Relaxed point defects in GaTaO4 (P2/c)

Each is one defect in a periodic cell, named by the atoms that it adds and removes. Nearby atoms may have rearranged, and its site needn't be the most stable one. Unless it was free, the lattice is the bulk crystal's, which may come from another functional.

One interstitial F atom (FGa16O64Ta16, charge -1), loosely relaxed in r2SCAN:
97
Lattice="9.1894 -5.5746 0.0668 -9.1894 -5.5746 -0.0668 -0.0199 -5.5746 -9.9317" pbc="T T T"
O -1.28 -14.612 -9.587
O 3.572 -11.859 -9.56
O -5.681 -11.801 -9.575
O -1.085 -11.794 -9.565
O -5.853 -9.024 -9.604
O -1.221 -9.016 -9.481
O 3.326 -9.027 -9.537
O -1.04 -6.233 -9.545
Ga -2.356 -13.039 -8.788
Ta -0.014 -15.725 -8.721
Ga 2.28 -13.036 -8.678
Ta -4.614 -10.152 -8.702
Ta 4.567 -10.237 -8.723
Ga 2.28 -7.524 -8.678
Ta -0.009 -10.236 -8.631
Ga -2.275 -7.466 -8.636
O -3.589 -11.808 -7.879
O 5.783 -9.016 -7.876
O 1.226 -14.599 -7.819
O 0.988 -11.86 -7.796
O 5.647 -11.793 -7.792
O -3.349 -9.038 -7.836
O 1.234 -9.027 -7.82
O 1.051 -6.227 -7.849
O -1.317 -13.313 -7.204
O -5.672 -10.551 -7.076
O 3.483 -10.57 -7.085
O -5.813 -7.775 -7.142
O -1.064 -4.962 -7.089
O -1.069 -10.578 -7.011
O 3.339 -7.76 -7.013
O -1.236 -7.74 -7.018
Ga 6.873 -9.25 -6.258
Ga -6.903 -9.273 -6.244
Ga -2.299 -9.294 -6.199
Ga 2.305 -9.327 -6.172
Ta -4.627 -6.575 -6.23
Ta 0.03 -6.564 -6.204
Ta 4.579 -6.598 -6.169
Ta -0.087 -12.316 -6.133
O 5.563 -10.486 -5.454
O 1.401 -13.227 -5.39
O 1.023 -10.556 -5.352
O -3.56 -10.549 -5.392
O 1.248 -7.757 -5.353
O -3.357 -7.732 -5.387
O 5.825 -7.796 -5.275
O 1.014 -4.932 -5.332
O 8.305 -8.605 -4.864
O -1.105 -11.71 -4.563
O -5.829 -8.987 -4.622
O -1.251 -8.973 -4.571
O -5.603 -6.162 -4.584
O -1.049 -6.2 -4.582
O 3.373 -9.019 -4.514
O 3.536 -6.224 -4.542
Ga -6.863 -7.434 -3.78
Ta -4.61 -10.143 -3.742
Ta 0.001 -10.143 -3.749
Ta 4.741 -10.06 -3.675
Ga -2.305 -7.453 -3.746
Ga 2.252 -7.433 -3.713
Ga 6.885 -7.424 -3.681
Ta -0.16 -4.488 -3.75
F -2.3 -4.262 -3.741
O 1.043 -11.798 -2.884
O -3.358 -8.974 -2.92
O 1.221 -8.987 -2.87
O -3.562 -6.199 -2.911
O 0.992 -6.162 -2.907
O 5.684 -6.136 -2.86
O 1.205 -3.444 -2.911
O 5.464 -8.606 -2.496
O -5.624 -4.931 -2.159
O -1.049 -10.548 -2.099
O -5.858 -7.756 -2.139
O -1.253 -7.731 -2.104
O 3.556 -4.982 -2.072
O -1.247 -2.22 -2.149
O 3.177 -7.653 -2.033
O -0.979 -4.911 -1.966
Ga -2.311 -9.295 -1.291
Ta 4.665 -6.741 -1.292
Ta -4.64 -6.564 -1.288
Ta 0.017 -6.576 -1.261
Ga 2.273 -3.753 -1.252
Ta 0.001 -1.024 -1.257
Ga 2.294 -9.273 -1.246
Ga -2.292 -3.676 -1.168
O -3.374 -7.741 -0.473
O 1.062 -10.552 -0.414
O -3.545 -4.962 -0.403
O 5.649 -5.004 -0.412
O 1.24 -2.186 -0.411
O 1.203 -7.777 -0.348
O 1.099 -4.996 -0.336
O -3.293 -2.164 -0.289

One interstitial F atom (FGa16O64Ta16, charge +1), loosely relaxed in r2SCAN:
97
Lattice="9.1894 -5.5746 0.0668 -9.1894 -5.5746 -0.0668 -0.0199 -5.5746 -9.9317" pbc="T T T"
O -1.246 -14.569 -9.577
O -5.642 -11.788 -9.595
O -1.053 -11.787 -9.568
O 3.596 -11.82 -9.559
O -5.835 -9.011 -9.635
O -1.059 -6.212 -9.554
O -1.183 -8.977 -9.519
O 3.363 -9.008 -9.548
Ta -0.023 -15.723 -8.691
Ga 2.336 -13.055 -8.713
Ga -2.301 -13.045 -8.731
Ta -4.593 -10.163 -8.749
Ta 0.039 -10.182 -8.703
Ta 4.586 -10.162 -8.679
Ga -2.282 -7.459 -8.691
Ga 2.291 -7.454 -8.702
O 1.25 -14.574 -7.858
O -3.543 -11.793 -7.893
O 1.083 -11.801 -7.873
O -3.341 -9.013 -7.895
O 1.262 -8.993 -7.877
O 1.034 -6.207 -7.858
O 5.655 -11.78 -7.801
O 5.827 -9 -7.816
O -1.252 -13.312 -7.09
O -5.638 -10.527 -7.111
O -1.029 -10.531 -7.086
O 3.534 -10.525 -7.071
O -5.82 -7.73 -7.118
O -1.259 -7.739 -7.06
O -1.077 -4.938 -7.07
O 3.347 -7.728 -7.048
Ta 0.029 -12.173 -6.256
Ga -6.878 -9.265 -6.282
Ta -4.585 -6.564 -6.252
Ga -2.291 -9.285 -6.248
Ga 2.278 -9.277 -6.246
Ga 6.867 -9.258 -6.159
Ta -0.032 -6.554 -6.236
Ta 4.599 -6.584 -6.191
O 1.269 -13.307 -5.371
O -3.542 -10.529 -5.417
O 1.056 -10.527 -5.394
O 1.195 -7.754 -5.416
O -3.362 -7.729 -5.398
O 1.062 -4.949 -5.373
O 5.595 -10.489 -5.314
O 5.827 -7.75 -5.265
O -1.019 -11.743 -4.638
O -5.826 -8.977 -4.637
O -1.255 -8.986 -4.599
O 3.272 -8.997 -4.597
O -5.666 -6.15 -4.605
O -1.067 -6.18 -4.588
O 3.55 -6.222 -4.55
O -1.185 -3.365 -4.639
Ta -4.581 -10.133 -3.783
Ta 0 -10.145 -3.765
Ga -6.894 -7.462 -3.783
Ga -2.308 -7.442 -3.76
Ga 2.199 -7.431 -3.831
Ta 0.007 -4.561 -3.752
Ta 4.476 -10.141 -3.693
Ga 6.998 -7.367 -3.747
F -2.984 -3.737 -3.051
O 1.037 -11.798 -2.895
O -3.351 -8.975 -2.915
O 1.227 -8.995 -2.887
O -3.579 -6.203 -2.929
O 1.049 -6.208 -2.912
O 5.76 -6.143 -2.875
O 1.259 -3.428 -2.885
O 4.459 -8.279 -2.446
O -5.825 -7.768 -2.156
O -1.035 -10.532 -2.119
O -1.239 -7.729 -2.127
O 3.171 -7.704 -2.07
O -5.726 -5.008 -2.14
O -0.996 -4.951 -2.08
O 3.586 -4.988 -2.086
O -1.269 -2.189 -2.132
Ga -2.266 -9.269 -1.295
Ta -4.581 -6.614 -1.3
Ta 0.014 -6.593 -1.263
Ga 2.324 -3.722 -1.253
Ta 0.001 -1.025 -1.259
Ga 2.218 -9.35 -1.207
Ta 4.743 -6.565 -1.236
Ga -2.174 -3.734 -1.159
O -3.523 -4.939 -0.476
O 1.035 -10.566 -0.393
O -3.339 -7.76 -0.436
O 1.261 -7.755 -0.404
O 1.095 -4.975 -0.413
O 5.697 -4.993 -0.393
O 1.263 -2.168 -0.417
O 5.931 -7.756 -0.342

One interstitial F atom (FGa16O64Ta16, charge +3), loosely relaxed in r2SCAN:
97
Lattice="9.1894 -5.5746 0.0668 -9.1894 -5.5746 -0.0668 -0.0199 -5.5746 -9.9317" pbc="T T T"
O -5.633 -11.752 -9.604
O -5.826 -9.051 -9.627
O -1.303 -8.977 -9.577
O 3.429 -8.871 -9.602
O -1.251 -14.572 -9.53
O -1.114 -11.785 -9.549
O 3.576 -11.833 -9.522
O -1.089 -6.234 -9.54
Ta -0.257 -10.253 -8.81
Ta 4.616 -10.151 -8.809
Ta -0.02 -15.762 -8.708
Ga 2.365 -13.196 -8.742
Ga -2.356 -13.096 -8.69
Ta -4.568 -10.174 -8.73
Ga -2.364 -7.431 -8.69
Ga 2.363 -7.375 -8.713
O 2.461 -10.492 -8.012
O 1.249 -14.631 -7.854
F 0.847 -12.067 -7.896
O -3.568 -11.804 -7.875
O 5.563 -11.765 -7.782
O 1.473 -9.424 -7.82
O -3.36 -8.979 -7.844
O 5.78 -9.034 -7.817
O 1.019 -6.292 -7.831
O -1.03 -10.554 -7.058
O -5.655 -10.513 -7.112
O -1.214 -7.801 -7.089
O -5.91 -7.676 -7.12
O -1.095 -4.973 -7.063
O -1.306 -13.316 -7.047
O 3.246 -7.726 -7
O 3.434 -10.383 -6.922
Ga -6.92 -9.29 -6.263
Ga -2.298 -9.301 -6.206
Ga 6.824 -9.297 -6.172
Ta -4.565 -6.686 -6.194
Ta 4.549 -6.57 -6.166
Ta -0.067 -6.543 -6.201
Ta -0.143 -12.203 -6.05
Ga 2.198 -9.133 -5.931
O -3.564 -10.54 -5.39
O 5.527 -10.544 -5.401
O -3.337 -7.793 -5.36
O 1.195 -13.335 -5.347
O 0.995 -10.564 -5.346
O 5.772 -7.766 -5.332
O 1.167 -7.705 -5.281
O 1.01 -4.945 -5.349
O -5.842 -8.976 -4.648
O -1.25 -9.028 -4.57
O -5.679 -6.22 -4.636
O -1.1 -6.198 -4.556
O -1.296 -3.417 -4.607
O -1.142 -11.811 -4.519
O 3.329 -8.959 -4.457
O 3.514 -6.188 -4.535
Ta -4.609 -10.132 -3.755
Ga -6.914 -7.472 -3.781
Ta 4.561 -10.203 -3.678
Ta -0.013 -10.145 -3.655
Ga -2.283 -7.486 -3.714
Ga 6.803 -7.509 -3.669
Ga 2.301 -7.41 -3.661
Ta -0.041 -4.545 -3.728
O 1.019 -11.801 -2.873
O -3.351 -8.994 -2.888
O -3.549 -6.22 -2.928
O 1.056 -6.184 -2.868
O 5.626 -6.212 -2.86
O 1.219 -3.419 -2.853
O 1.228 -8.983 -2.846
O 5.797 -9.014 -2.849
O -5.853 -7.745 -2.163
O -1.06 -10.553 -2.063
O -1.21 -7.762 -2.102
O -5.662 -4.996 -2.139
O -1.041 -4.965 -2.07
O -1.268 -2.199 -2.113
O 3.328 -7.77 -2.046
O 3.54 -4.96 -2.046
Ga -2.255 -9.254 -1.268
Ta -4.584 -6.63 -1.29
Ta 0.045 -6.603 -1.294
Ta 4.592 -6.63 -1.26
Ga -2.347 -3.709 -1.306
Ga 2.295 -9.339 -1.234
Ga 2.29 -3.688 -1.23
Ta -0.019 -1.065 -1.235
O 1.047 -10.57 -0.393
O 1.25 -7.752 -0.376
O -3.308 -7.746 -0.428
O 5.835 -7.747 -0.353
O -3.522 -4.972 -0.441
O 5.683 -4.943 -0.384
O 1.06 -4.977 -0.319
O 1.219 -2.212 -0.311

One interstitial F atom (FGa16O64Ta16, atomic moments summing to 0.9 μB), loosely relaxed in r2SCAN:
97
Lattice="9.1894 -5.5746 0.0668 -9.1894 -5.5746 -0.0668 -0.0199 -5.5746 -9.9317" pbc="T T T"
O -1.263 -14.601 -9.573
O 3.61 -11.86 -9.555
O -5.645 -11.801 -9.581
O -1.059 -11.792 -9.56
O -5.83 -9.024 -9.621
O -1.176 -8.985 -9.51
O 3.36 -9.023 -9.536
O -1.043 -6.222 -9.55
Ta -0.001 -15.724 -8.704
Ga -2.307 -13.065 -8.739
Ga 2.343 -13.059 -8.696
Ta -4.585 -10.175 -8.742
Ta 0.04 -10.198 -8.695
Ta 4.607 -10.215 -8.719
Ga -2.286 -7.457 -8.687
Ga 2.297 -7.485 -8.692
O -3.543 -11.808 -7.889
O 1.081 -11.813 -7.852
O -3.332 -9.031 -7.889
O 1.262 -9.007 -7.857
O 1.044 -6.22 -7.852
O 1.26 -14.592 -7.83
O 5.665 -11.792 -7.786
O 5.824 -9.025 -7.826
O -1.254 -13.316 -7.108
O -5.63 -10.538 -7.101
O -1.027 -10.538 -7.075
O 3.535 -10.541 -7.077
O -5.812 -7.741 -7.105
O -1.249 -7.739 -7.054
O -1.056 -4.947 -7.078
O 3.349 -7.736 -7.033
Ga -6.867 -9.272 -6.265
Ta 0.021 -12.195 -6.245
Ga -2.29 -9.282 -6.239
Ga 2.302 -9.297 -6.225
Ga 6.873 -9.276 -6.175
Ta -0.011 -6.564 -6.22
Ta 4.602 -6.595 -6.181
Ta -4.599 -6.546 -6.224
O 1.288 -13.301 -5.366
O -3.532 -10.541 -5.411
O 1.054 -10.536 -5.386
O -3.358 -7.734 -5.398
O 1.213 -7.749 -5.385
O 1.068 -4.954 -5.355
O 5.598 -10.487 -5.317
O 5.834 -7.769 -5.263
O -1.124 -3.328 -4.694
O -1.028 -11.745 -4.634
O -5.817 -8.99 -4.628
O -1.246 -8.984 -4.594
O 3.288 -9.007 -4.574
O -5.658 -6.155 -4.594
O -1.083 -6.168 -4.586
O 3.556 -6.229 -4.547
Ta 0.003 -10.154 -3.763
Ta -4.574 -10.147 -3.765
Ga -6.873 -7.458 -3.78
Ga -2.306 -7.453 -3.757
Ga 2.243 -7.451 -3.771
Ga 6.991 -7.377 -3.746
Ta -0.002 -4.56 -3.738
Ta 4.544 -10.097 -3.645
F -2.773 -3.959 -3.139
O 1.036 -11.815 -2.896
O -3.34 -8.985 -2.918
O 1.222 -9.013 -2.879
O -3.598 -6.241 -2.925
O 1.01 -6.217 -2.924
O 5.755 -6.154 -2.877
O 1.267 -3.439 -2.885
O 4.728 -8.408 -2.492
O -1.035 -10.548 -2.12
O -5.829 -7.788 -2.147
O -1.246 -7.74 -2.113
O -5.726 -5.024 -2.134
O 3.597 -4.994 -2.085
O -1.276 -2.199 -2.136
O 3.005 -7.57 -1.963
O -0.941 -4.948 -2.022
Ga -2.287 -9.311 -1.289
Ta 4.669 -6.703 -1.308
Ta -4.595 -6.625 -1.293
Ta 0.023 -6.615 -1.256
Ta 0.007 -1.029 -1.257
Ga 2.256 -9.309 -1.222
Ga -2.184 -3.734 -1.157
Ga 2.333 -3.747 -1.246
O -3.521 -4.955 -0.472
O 1.053 -10.568 -0.407
O -3.344 -7.772 -0.438
O 1.125 -5.001 -0.387
O 5.681 -5.024 -0.408
O -3.259 -2.201 -0.391
O 1.262 -2.182 -0.415
O 1.19 -7.798 -0.317

One interstitial F atom (FGa16O64Ta16, charge +2, atomic moments summing to 0.9 μB), loosely relaxed in r2SCAN:
97
Lattice="9.1894 -5.5746 0.0668 -9.1894 -5.5746 -0.0668 -0.0199 -5.5746 -9.9317" pbc="T T T"
O -5.834 -8.998 -9.663
O -1.238 -14.561 -9.578
O -5.649 -11.776 -9.602
O -1.043 -11.792 -9.57
O -1.066 -6.219 -9.557
O 3.577 -11.792 -9.519
O -1.186 -8.985 -9.526
O 3.368 -8.995 -9.549
Ta -0.032 -15.73 -8.688
Ga 2.316 -13.065 -8.713
Ga -2.289 -13.035 -8.728
Ta -4.601 -10.153 -8.746
Ta 0.045 -10.18 -8.706
Ga -2.268 -7.477 -8.69
Ga 2.286 -7.44 -8.7
Ta 4.571 -10.117 -8.627
O 1.247 -14.579 -7.868
O -3.543 -11.787 -7.898
O 1.087 -11.802 -7.875
O -3.344 -9.011 -7.887
O 1.267 -8.994 -7.882
O 1.03 -6.207 -7.856
O 5.654 -11.78 -7.818
O 5.835 -8.977 -7.803
O -1.245 -13.311 -7.085
O -5.641 -10.531 -7.113
O -1.021 -10.536 -7.087
O -5.823 -7.752 -7.134
O -1.26 -7.751 -7.061
O 3.35 -7.738 -7.055
O -1.083 -4.945 -7.072
O 3.537 -10.527 -7.045
Ta 0.035 -12.17 -6.256
Ga -6.892 -9.277 -6.286
Ta -4.565 -6.61 -6.29
Ga -2.28 -9.305 -6.247
Ga 2.268 -9.272 -6.245
Ga 6.883 -9.253 -6.161
Ta -0.043 -6.557 -6.241
Ta 4.606 -6.592 -6.202
O 1.265 -13.318 -5.371
O -3.537 -10.543 -5.411
O 1.067 -10.532 -5.384
O -3.361 -7.751 -5.397
O 1.187 -7.768 -5.43
O 1.057 -4.956 -5.374
O 5.622 -10.517 -5.343
O 5.825 -7.759 -5.269
O -1.012 -11.75 -4.627
O -5.829 -8.977 -4.642
O -1.244 -8.997 -4.599
O 3.292 -8.99 -4.591
O -5.664 -6.177 -4.627
O -1.065 -6.19 -4.588
O 3.545 -6.222 -4.554
O -1.206 -3.384 -4.626
Ga 2.174 -7.426 -3.865
Ta 4.472 -10.224 -3.779
Ta -4.598 -10.136 -3.801
Ta 0.01 -10.15 -3.76
Ga -6.908 -7.48 -3.78
Ga -2.297 -7.461 -3.765
Ga 7.006 -7.393 -3.755
Ta 0.006 -4.568 -3.753
F -3.072 -3.72 -3.024
O 1.051 -11.793 -2.884
O -3.34 -9.016 -2.919
O 1.264 -8.996 -2.885
O -3.574 -6.226 -2.939
O 1.051 -6.21 -2.917
O 5.725 -6.213 -2.871
O 1.257 -3.431 -2.882
O 4.393 -8.152 -2.412
O -5.828 -7.732 -2.155
O -1.044 -10.545 -2.123
O -1.229 -7.738 -2.134
O 3.181 -7.565 -2.08
O -1.009 -4.961 -2.09
O 3.6 -4.962 -2.072
O -5.661 -4.916 -2.14
O -1.277 -2.202 -2.134
Ga -2.244 -9.25 -1.297
Ta -4.561 -6.604 -1.289
Ta 0.014 -6.586 -1.266
Ta -0.007 -1.042 -1.257
Ga 2.187 -9.381 -1.193
Ga -2.178 -3.743 -1.167
Ga 2.32 -3.704 -1.25
Ta 4.764 -6.473 -1.12
O -3.518 -4.941 -0.466
O 1.023 -10.587 -0.39
O -3.33 -7.757 -0.438
O 1.283 -7.76 -0.43
O 1.098 -4.976 -0.421
O 5.716 -4.962 -0.357
O 1.26 -2.175 -0.412
O 5.924 -7.758 -0.335
